Relaxed structures: Sn(100) on AlF3(11−20) (rhombohedral trifluoride structure)

The metal film is strained to fit the substrate, and the learned potential PET-MAD placed it. DFT then relaxed the substrate's upper half and the film's two nearest planes, with the rest of the film rigid.

The substrate's slab alone (24 Al and 72 F atoms), relaxed in r2SCAN+rVV10:
96
Lattice="-7.2175 -4.9942 0 6.3662 -9.9883 0 0 0 32.9316" pbc="T T F"
F -0.1 -10.861 5.501
F -4.503 -9.116 5.5
F 2.43 -9.116 5.5
F 0.184 -5.866 5.501
F -4.22 -4.122 5.5
F 0.468 -0.872 5.501
F -2.302 -9.988 6.392
F 4.632 -9.988 6.392
F -2.018 -4.994 6.392
Al -0.555 -10.045 6.851
Al -4.048 -9.931 6.85
Al 2.885 -9.931 6.85
Al -0.271 -5.051 6.851
Al -3.765 -4.937 6.85
Al 0.013 -0.057 6.851
F 1.165 -9.989 7.476
F -5.485 -4.995 7.476
F 1.449 -4.995 7.476
F -1.059 -13.452 7.646
F 3.107 -11.519 7.646
F -0.776 -8.458 7.646
F -3.543 -6.525 7.646
F 3.391 -6.525 7.646
F -0.492 -3.464 7.646
F -1.001 -11.019 8.249
F -3.602 -8.957 8.248
F 3.332 -8.957 8.248
F -0.717 -6.025 8.249
F -3.318 -3.963 8.248
F -0.433 -1.031 8.249
F 1.024 -12.485 8.707
F 1.307 -7.491 8.707
F 1.591 -2.497 8.707
Al -0.703 -12.513 9.167
Al 2.751 -12.458 9.167
Al -3.899 -7.463 9.167
Al -0.419 -7.519 9.167
Al 3.034 -7.463 9.167
Al -0.136 -2.525 9.167
F -2.159 -7.491 9.636
F 4.774 -7.491 9.636
F -1.876 -2.497 9.636
F -0.444 -13.987 10.129
F 2.492 -10.984 10.129
F -0.16 -8.992 10.129
F -4.158 -5.99 10.129
F 2.776 -5.99 10.129
F 0.124 -3.998 10.129
F -0.326 -11.516 10.636
F -4.277 -8.462 10.635
F 2.655 -8.462 10.635
F -0.041 -6.521 10.635
F -3.995 -3.468 10.635
F 0.241 -1.526 10.636
F -2.301 -9.988 11.107
F 4.636 -9.981 11.107
F -2.017 -4.993 11.105
Al -4.039 -9.957 11.579
Al -0.562 -10.02 11.577
Al 2.896 -9.957 11.576
Al -3.754 -4.961 11.578
Al -0.279 -5.027 11.577
Al 0.006 -0.032 11.58
F 1.167 -9.993 12.027
F -5.482 -4.998 12.028
F 1.45 -4.995 12.028
F -1.133 -13.528 12.516
F 3.201 -11.459 12.481
F -0.858 -8.527 12.5
F -3.456 -6.457 12.493
F 3.475 -6.457 12.499
F -0.576 -3.533 12.497
F -0.917 -10.953 13.103
F -3.685 -9.021 13.103
F 3.249 -9.025 13.099
F -0.633 -5.96 13.103
F -3.4 -4.026 13.103
F -0.351 -0.971 13.105
F 1.026 -12.496 13.273
F 1.307 -7.494 13.266
F 1.591 -2.5 13.268
Al -0.695 -12.533 13.904
Al 2.749 -12.412 13.885
Al -0.412 -7.549 13.896
Al -3.905 -7.428 13.891
Al 3.027 -7.437 13.892
Al -0.129 -2.561 13.895
F -2.161 -7.492 14.355
F 4.773 -7.502 14.354
F -1.875 -2.507 14.36
F 2.31 -11.509 15.187
F 0.043 -8.36 15.249
F -4.362 -6.589 15.225
F 2.572 -6.615 15.236
F 0.33 -3.376 15.242
F -0.223 -13.268 15.291

The strained film alone (48 Sn atoms), relaxed in r2SCAN+rVV10:
48
Lattice="-7.2175 -4.9942 0 6.3662 -9.9883 0 0 0 32.9316" pbc="T T F"
Sn -3.449 -3.623 16.808
Sn -2.576 -10.364 16.958
Sn -1.795 -6.168 17.649
Sn 1.421 -11.215 17.979
Sn -5.675 -5.303 18.035
Sn -1.037 -12.833 18.068
Sn -0.238 -8.722 18.104
Sn -4.173 -7.906 18.069
Sn -1.042 -2.107 18.056
Sn 3.796 -9.526 18.203
Sn 2.34 -6.941 18.238
Sn 0.608 -4.56 18.231
Sn -3.306 -3.745 19.802
Sn -2.473 -10.364 19.936
Sn -1.739 -6.246 20.646
Sn 1.486 -11.356 20.967
Sn -4.101 -7.981 21.049
Sn -0.99 -12.883 21.052
Sn 3.835 -9.602 21.107
Sn -0.11 -8.79 21.133
Sn -5.612 -5.371 21.068
Sn -0.976 -2.146 21.096
Sn 0.65 -4.622 21.158
Sn 2.482 -6.951 21.253
Sn -1.257 -13.18 24.045
Sn 1.149 -11.515 24.045
Sn 3.555 -9.851 24.045
Sn -1.044 -9.434 24.045
Sn -4.44 -8.186 24.045
Sn 1.362 -7.77 24.045
Sn -2.034 -6.521 24.045
Sn 3.768 -6.105 24.045
Sn 0.372 -4.857 24.045
Sn -4.227 -4.44 24.045
Sn -1.821 -2.776 24.045
Sn 0.585 -1.111 24.045
Sn -0.655 -12.764 26.979
Sn 1.75 -11.099 26.979
Sn -1.645 -9.851 26.979
Sn 4.156 -9.435 26.979
Sn 0.76 -8.186 26.979
Sn -3.838 -7.77 26.979
Sn 3.166 -6.521 26.979
Sn -1.433 -6.105 26.979
Sn -4.828 -4.857 26.979
Sn 0.973 -4.44 26.979
Sn -2.423 -3.192 26.979
Sn -0.017 -1.527 26.979

The substrate's slab alone (24 Al and 72 F atoms), relaxed in r2SCAN+rVV10:
96
Lattice="-7.2175 -4.9942 0 6.3662 -9.9883 0 0 0 32.9316" pbc="T T F"
F -0.1 -10.861 5.501
F -4.503 -9.116 5.5
F 2.43 -9.116 5.5
F 0.184 -5.866 5.501
F -4.22 -4.122 5.5
F 0.468 -0.872 5.501
F -2.302 -9.988 6.392
F 4.632 -9.988 6.392
F -2.018 -4.994 6.392
Al -0.555 -10.045 6.851
Al -4.048 -9.931 6.85
Al 2.885 -9.931 6.85
Al -0.271 -5.051 6.851
Al -3.765 -4.937 6.85
Al 0.013 -0.057 6.851
F 1.165 -9.989 7.476
F -5.485 -4.995 7.476
F 1.449 -4.995 7.476
F -1.059 -13.452 7.646
F 3.107 -11.519 7.646
F -0.776 -8.458 7.646
F -3.543 -6.525 7.646
F 3.391 -6.525 7.646
F -0.492 -3.464 7.646
F -1.001 -11.019 8.249
F -3.602 -8.957 8.248
F 3.332 -8.957 8.248
F -0.717 -6.025 8.249
F -3.318 -3.963 8.248
F -0.433 -1.031 8.249
F 1.024 -12.485 8.707
F 1.307 -7.491 8.707
F 1.591 -2.497 8.707
Al -0.703 -12.513 9.167
Al 2.751 -12.458 9.167
Al -3.899 -7.463 9.167
Al -0.419 -7.519 9.167
Al 3.034 -7.463 9.167
Al -0.136 -2.525 9.167
F -2.159 -7.491 9.636
F 4.774 -7.491 9.636
F -1.876 -2.497 9.636
F -0.444 -13.987 10.129
F 2.492 -10.984 10.129
F -0.16 -8.992 10.129
F -4.158 -5.99 10.129
F 2.776 -5.99 10.129
F 0.124 -3.998 10.129
F -0.326 -11.516 10.637
F -4.276 -8.46 10.637
F 2.658 -8.46 10.637
F -0.043 -6.522 10.637
F -3.992 -3.466 10.637
F 0.241 -1.528 10.637
F -2.301 -9.989 11.107
F 4.632 -9.989 11.107
F -2.017 -4.995 11.107
Al -4.039 -9.957 11.578
Al -0.564 -10.02 11.578
Al 2.895 -9.957 11.578
Al -3.755 -4.962 11.578
Al -0.28 -5.026 11.578
Al 0.004 -0.032 11.578
F 1.166 -9.988 12.027
F -5.484 -4.994 12.027
F 1.449 -4.994 12.027
F -1.144 -13.52 12.497
F 3.191 -11.45 12.498
F -0.86 -8.526 12.497
F -3.459 -6.456 12.498
F 3.475 -6.456 12.498
F -0.576 -3.532 12.497
F -0.916 -10.954 13.104
F -3.686 -9.023 13.104
F 3.248 -9.023 13.104
F -0.632 -5.959 13.104
F -3.402 -4.029 13.104
F -0.349 -0.965 13.104
F 1.024 -12.485 13.266
F 1.308 -7.491 13.266
F 1.592 -2.497 13.266
Al -0.696 -12.545 13.893
Al 2.744 -12.427 13.894
Al -0.412 -7.551 13.893
Al -3.906 -7.433 13.894
Al 3.028 -7.433 13.894
Al -0.128 -2.556 13.893
F -2.159 -7.491 14.355
F 4.775 -7.491 14.355
F -1.875 -2.497 14.355
F -0.239 -13.371 15.238
F 2.286 -11.606 15.241
F 0.045 -8.377 15.238
F -4.364 -6.612 15.241
F 2.57 -6.612 15.241
F 0.329 -3.382 15.238

The strained film alone (48 Sn atoms), relaxed in r2SCAN+rVV10:
48
Lattice="-7.2175 -4.9942 0 6.3662 -9.9883 0 0 0 32.9316" pbc="T T F"
Sn 0.276 -12.523 17.479
Sn 2.682 -10.858 17.479
Sn -1.38 -10.071 17.469
Sn 5.088 -9.193 17.479
Sn 1.026 -8.406 17.469
Sn -2.907 -7.529 17.479
Sn 3.432 -6.742 17.469
Sn -0.501 -5.864 17.479
Sn -4.563 -5.077 17.469
Sn 1.905 -4.199 17.479
Sn -2.157 -3.412 17.469
Sn 0.249 -1.748 17.469
Sn -1.044 -13.441 20.295
Sn 1.362 -11.777 20.295
Sn -2.334 -10.738 20.303
Sn 3.768 -10.112 20.295
Sn 0.072 -9.073 20.303
Sn -4.227 -8.447 20.295
Sn 2.478 -7.409 20.303
Sn -1.821 -6.782 20.295
Sn -5.517 -5.744 20.303
Sn 0.585 -5.118 20.295
Sn -3.111 -4.079 20.303
Sn -0.705 -2.415 20.303
Sn 0.583 -12.316 23.3
Sn 2.989 -10.651 23.3
Sn -1.61 -10.235 23.3
Sn 5.394 -8.986 23.3
Sn 0.795 -8.57 23.3
Sn -2.6 -7.322 23.3
Sn 3.201 -6.906 23.3
Sn -0.195 -5.657 23.3
Sn -4.793 -5.241 23.3
Sn 2.211 -3.992 23.3
Sn -2.388 -3.576 23.3
Sn 0.018 -1.911 23.3
Sn -1.222 -13.565 26.234
Sn 1.184 -11.9 26.234
Sn -2.212 -10.651 26.234
Sn 3.59 -10.235 26.234
Sn 0.194 -8.987 26.234
Sn -4.405 -8.57 26.234
Sn 2.6 -7.322 26.234
Sn -1.999 -6.906 26.234
Sn -5.395 -5.657 26.234
Sn 0.407 -5.241 26.234
Sn -2.989 -3.992 26.234
Sn -0.583 -2.328 26.234
